Relaxed structures: Fm-3m Cu(111) on R-3 CaSnO3(0001)

13 cells of Cu(111) on 3 of CaSnO3(0001), with [4-1-3] along [10-10]; the film is strained by +4.8% and +4.8% in the plane and −3.1% along its normal. The learned potential PET-MAD placed the film on the substrate, for up to three pairs of terminations. DFT then relaxed up to 6 Å on each side of the interface, with the rest of the substrate held and the rest of the film rigid, and the same atoms of each slab alone.

The interface (Ca24Cu78O72Sn24), relaxed in r2SCAN+rVV10:
198
Lattice="0 9.5325 0 -8.2554 -4.7662 0 0 0 44.8" pbc="T T F"
Ca -5.503 -0.001 7.117
Ca -8.255 4.766 7.117
Ca -2.751 4.766 7.117
O -7.185 -2.998 7.786
O -4.505 -1.811 7.787
O -7.572 0.041 7.784
O -2.069 0.041 7.784
O -4.433 1.768 7.786
O -7.257 2.955 7.787
O -1.753 2.955 7.787
O -4.821 4.807 7.784
O -1.681 6.534 7.786
Sn -8.254 -1.59 8.808
Sn -5.502 3.176 8.808
Sn -2.751 7.942 8.808
Sn -2.751 1.588 9.023
Sn -5.503 6.354 9.023
Sn 0.001 6.354 9.023
O -6.6 -1.765 10.094
O -3.425 -0.07 10.095
O -6.48 1.83 10.093
O -0.977 1.83 10.093
O -3.848 3.001 10.094
O -6.177 4.697 10.095
O -0.673 4.697 10.095
O -3.729 6.596 10.093
O -1.096 7.768 10.094
Ca -5.502 -0.001 11.043
Ca -8.254 4.765 11.043
Ca -2.751 4.765 11.043
Ca -2.752 -1.589 11.921
Ca -5.504 3.178 11.921
Ca 0 3.178 11.921
O -7.294 -3.442 12.858
O -4.838 -1.495 12.858
O -7.131 0.171 12.858
O -1.628 0.171 12.858
O -4.542 1.324 12.858
O -7.589 3.271 12.858
O -2.086 3.271 12.858
O -4.38 4.937 12.858
O -1.79 6.091 12.858
Sn -5.504 -3.178 13.832
Sn -2.752 1.589 13.832
Sn 0 6.355 13.832
Sn -5.504 0 14.212
Sn 0 0 14.212
Sn -2.752 4.766 14.212
O -6.17 -1.683 15.186
O -3.713 0.264 15.186
O -6.628 1.418 15.186
O -1.124 1.418 15.186
O -3.418 3.084 15.186
O -6.465 5.031 15.186
O -0.962 5.031 15.186
O -3.876 6.184 15.186
O -0.666 7.85 15.186
Ca -2.752 -1.589 16.123
Ca -5.504 3.178 16.123
Ca 0 3.178 16.123
Ca -5.504 -3.178 17.006
Ca -2.752 1.589 17.006
Ca 0 6.355 17.006
O -7.589 -3.084 17.943
O -4.38 -1.418 17.943
O -7.294 -0.264 17.943
O -1.79 -0.264 17.943
O -4.838 1.683 17.943
O -7.131 3.348 17.943
O -1.628 3.348 17.943
O -4.542 4.502 17.943
O -2.086 6.449 17.943
Sn -5.504 0 18.916
Sn 0 0 18.916
Sn -2.752 4.766 18.916
Sn -2.752 -1.589 19.297
Sn -5.504 3.178 19.297
Sn 0 3.178 19.297
O -6.465 -1.324 20.27
O -3.876 -0.171 20.27
O -6.17 1.495 20.27
O -0.666 1.495 20.27
O -3.713 3.442 20.27
O -6.628 4.596 20.27
O -1.124 4.596 20.27
O -3.418 6.261 20.27
O -0.962 8.208 20.27
Ca -2.756 1.58 21.217
Ca -5.494 6.356 21.217
Ca -0.005 6.363 21.216
Ca -8.253 -4.753 22.047
Ca -5.517 -0.004 22.047
Ca -2.742 4.757 22.047
O -7.157 -3.016 23.024
O -4.539 -1.794 23.029
O -7.569 0.077 23.023
O -2.038 0.061 23.029
O -1.786 2.939 23.023
O -1.682 6.502 23.027
O -4.434 1.703 23.079
O -7.318 2.988 23.08
O -4.76 4.843 23.082
Sn -2.753 -1.589 24.095
Sn -5.505 3.177 24.12
Sn -0.001 3.178 24.102
Sn -5.526 -3.144 24.333
Sn -2.713 1.59 24.332
Sn -0.021 6.32 24.331
O -6.603 -1.736 25.321
O -0.957 1.82 25.321
O -0.704 4.684 25.316
O -3.241 -0.041 25.388
O -6.567 1.883 25.362
O -3.855 2.903 25.365
O -6.096 4.743 25.363
O -3.85 6.749 25.39
O -1.169 7.592 25.39
Ca -5.403 0.055 25.72
Ca -2.853 4.827 25.72
Ca -0.006 9.419 25.721
Cu -4.238 -2.032 28.046
Cu -2.415 -0.089 28.045
Cu -1.643 6.893 28.041
Cu -6.776 -1.292 28.061
Cu -7.365 1.376 28.09
Cu -0.509 1.737 28.065
Cu -3.034 2.481 28.084
Cu -5.517 3.18 28.113
Cu -1.015 4.329 28.068
Cu -6.154 5.682 28.088
Cu -4.889 0.6 28.324
Cu -8.062 3.92 28.323
Cu -3.601 5.008 28.319
Cu -7.242 -2.713 30.027
Cu -2.757 -1.583 30.011
Cu -7.791 -0.133 30.029
Cu -1.498 2.865 30.03
Cu -5.308 -0.941 30.077
Cu -0.922 0.3 30.08
Cu -3.351 1.01 30.1
Cu -5.966 1.759 30.121
Cu -4.046 3.5 30.12
Cu -6.519 4.293 30.119
Cu -2.046 5.422 30.074
Cu -4.704 6.138 30.104
Cu -0.22 7.165 30.104
Cu -7.644 -4.138 32.044
Cu -3.816 -0.486 32.033
Cu -6.348 0.243 32.041
Cu -0.007 3.192 32.026
Cu -2.54 3.942 32.04
Cu -3.175 6.501 32.035
Cu -1.29 8.327 32.036
Cu -5.755 -2.319 32.065
Cu -1.908 1.394 32.062
Cu -4.457 2.075 32.076
Cu -7.008 2.837 32.074
Cu -5.071 4.663 32.073
Cu -0.619 5.735 32.065
Cu -4.258 -1.933 34.033
Cu -6.798 -1.2 34.033
Cu -2.352 -0.1 34.033
Cu -4.893 0.634 34.033
Cu -7.433 1.367 34.033
Cu -0.447 1.734 34.033
Cu -2.987 2.467 34.033
Cu -5.528 3.2 34.033
Cu -8.068 3.933 34.033
Cu -1.082 4.3 34.033
Cu -3.623 5.033 34.033
Cu -6.163 5.766 34.033
Cu -1.717 6.866 34.033
Cu -7.219 -2.671 36.009
Cu -2.774 -1.571 36.009
Cu -5.314 -0.837 36.009
Cu -7.854 -0.104 36.009
Cu -0.869 0.263 36.009
Cu -3.409 0.996 36.009
Cu -5.949 1.729 36.009
Cu -1.504 2.829 36.009
Cu -4.044 3.562 36.009
Cu -6.584 4.296 36.009
Cu -2.139 5.395 36.009
Cu -4.679 6.129 36.009
Cu -0.234 7.229 36.009
Cu -7.644 -4.136 37.964
Cu -5.738 -2.303 37.964
Cu -3.833 -0.47 37.964
Cu -6.373 0.263 37.964
Cu -1.928 1.363 37.964
Cu -4.468 2.096 37.964
Cu -7.009 2.83 37.964
Cu -0.023 3.196 37.964
Cu -2.563 3.93 37.964
Cu -5.103 4.663 37.964
Cu -0.658 5.763 37.964
Cu -3.198 6.496 37.964
Cu -1.293 8.329 37.964

The strained slab of Fm-3m Cu(111) alone (Cu78), relaxed in r2SCAN+rVV10:
78
Lattice="0 9.5325 0 -8.2554 -4.7662 0 0 0 23.04" pbc="T T F"
Cu -4.245 -1.946 6.603
Cu -6.785 -1.212 6.604
Cu -2.341 -0.113 6.603
Cu -4.882 0.62 6.605
Cu -7.422 1.354 6.604
Cu -0.436 1.72 6.604
Cu -2.975 2.452 6.604
Cu -5.516 3.186 6.604
Cu -8.055 3.922 6.605
Cu -1.071 4.287 6.604
Cu -3.611 5.019 6.605
Cu -6.15 5.754 6.604
Cu -1.706 6.853 6.603
Cu -7.21 -2.681 8.559
Cu -2.763 -1.579 8.559
Cu -5.302 -0.847 8.559
Cu -7.842 -0.113 8.559
Cu -0.86 0.253 8.559
Cu -3.399 0.986 8.559
Cu -5.938 1.72 8.558
Cu -1.495 2.823 8.559
Cu -4.034 3.554 8.558
Cu -6.575 4.287 8.558
Cu -2.129 5.388 8.559
Cu -4.668 6.12 8.559
Cu -0.224 7.22 8.559
Cu -7.632 -4.147 10.533
Cu -5.728 -2.312 10.532
Cu -3.821 -0.478 10.533
Cu -6.359 0.255 10.533
Cu -1.916 1.356 10.532
Cu -4.456 2.088 10.532
Cu -6.996 2.821 10.532
Cu -0.011 3.188 10.533
Cu -2.553 3.922 10.533
Cu -5.092 4.654 10.532
Cu -0.645 5.753 10.532
Cu -3.187 6.488 10.533
Cu -1.281 8.32 10.533
Cu -4.245 -1.945 12.506
Cu -6.785 -1.211 12.506
Cu -2.34 -0.111 12.506
Cu -4.88 0.622 12.506
Cu -7.42 1.355 12.506
Cu -0.434 1.722 12.506
Cu -2.974 2.455 12.506
Cu -5.515 3.188 12.506
Cu -8.055 3.922 12.506
Cu -1.069 4.288 12.506
Cu -3.61 5.022 12.506
Cu -6.15 5.755 12.506
Cu -1.704 6.855 12.506
Cu -7.207 -2.682 14.482
Cu -2.761 -1.582 14.482
Cu -5.301 -0.849 14.482
Cu -7.841 -0.116 14.482
Cu -0.856 0.251 14.482
Cu -3.396 0.984 14.482
Cu -5.936 1.718 14.482
Cu -1.491 2.817 14.482
Cu -4.031 3.551 14.482
Cu -6.571 4.284 14.482
Cu -2.126 5.384 14.482
Cu -4.666 6.117 14.482
Cu -0.221 7.217 14.482
Cu -7.631 -4.148 16.437
Cu -5.726 -2.315 16.437
Cu -3.821 -0.482 16.437
Cu -6.361 0.252 16.437
Cu -1.915 1.351 16.437
Cu -4.455 2.085 16.437
Cu -6.996 2.818 16.437
Cu -0.01 3.185 16.437
Cu -2.55 3.918 16.437
Cu -5.09 4.651 16.437
Cu -0.645 5.751 16.437
Cu -3.185 6.484 16.437
Cu -1.28 8.318 16.437
